Relaxed crystal structures

KNaS4 (I-42d), relaxed in r2SCAN+rVV10:
{"group": "I-42d", "cell": {"a": 9.866, "c": 12.152}, "sites": [["Na", "8c", 0, 0, 0.3325], ["K", "8d", 0.7959, 0.25, 0.125], ["S", "16e", 0.252, 0.0438, 0.208], ["S", "16e", 0.1131, 0.1464, 0.1106]]}

CsHS4 (P1), relaxed in r2SCAN+rVV10:
{"group": "P1", "cell": {"a": 6.901, "b": 6.204, "c": 4.417, "alpha": 102.46, "beta": 110.78, "gamma": 60.96}, "sites": [["Cs", "1a", 0.365, 0.635, 0], ["H", "1a", -0.0051, 0.1346, 0.721], ["S", "1a", 0.2052, 0.2744, 0.2976], ["S", "1a", 0.8867, 0.0823, 0.4098], ["S", "1a", 0.4776, 0.0536, 0.6483], ["S", "1a", 0.7725, 0.8492, 0.4936]]}

NaHS4 (P-1), relaxed in r2SCAN+rVV10:
{"group": "P-1", "cell": {"a": 4.342, "b": 4.296, "c": 13.578, "alpha": 83.55, "beta": 82.5, "gamma": 84.45}, "sites": [["Na", "2i", 0.8225, 0.3412, -0.1057], ["S", "2i", 0.6276, 0.1152, 0.0997], ["S", "2i", 0.7903, 0.2264, 0.2271], ["S", "2i", 0.4629, 0.5072, 0.3069], ["S", "2i", 0.2028, 0.2286, 0.4155], ["H", "2i", 0.3704, 0.2516, 0.4912]]}

CsAlS4 (P4/ncc), relaxed in r2SCAN+rVV10:
{"group": "P4/ncc", "origin": 1, "cell": {"a": 8.899, "c": 8.401}, "sites": [["Al", "4b", 0, 0, 0], ["Cs", "4c", 0, 0.5, 0.0963], ["S", "16g", 0.1901, 0.0823, 0.1555]]}

CsBS4 (P4/ncc), relaxed in r2SCAN+rVV10:
{"group": "P4/ncc", "origin": 1, "cell": {"a": 8.63, "c": 7.858}, "sites": [["B", "4b", 0, 0, 0], ["Cs", "4c", 0, 0.5, 0.1139], ["S", "16g", 0.1669, 0.0736, 0.1399]]}

CsRbS4 (I-42d), relaxed in r2SCAN+rVV10:
{"group": "I-42d", "cell": {"a": 10.904, "c": 13.431}, "sites": [["Rb", "8c", 0, 0, 0.3262], ["Cs", "8d", 0.8034, 0.25, 0.125], ["S", "16e", 0.2498, 0.0646, 0.2004], ["S", "16e", 0.1207, 0.1551, 0.1151]]}

KLiS4 (C2/c), relaxed in r2SCAN:
{"group": "C2/c", "cell": {"a": 9.966, "b": 10.3, "c": 6.254, "beta": 108.06}, "sites": [["Li", "4e", 0, -0.025, 0.25], ["K", "4e", 0, 0.6458, 0.25], ["S", "8f", 0.1524, 0.12, 0.1122], ["S", "8f", 0.1065, 0.2821, 0.2748]]}

CsPS4 (C2221), relaxed in r2SCAN+rVV10:
{"group": "C222_1", "cell": {"a": 7.971, "b": 11.755, "c": 7.452}, "sites": [["P", "4a", 0.1494, 0, 0], ["Cs", "4b", 0, 0.6684, 0.25], ["S", "8c", 0.9737, 0.1227, 0.1183], ["S", "8c", 0.2709, 0.9152, 0.1873]]}
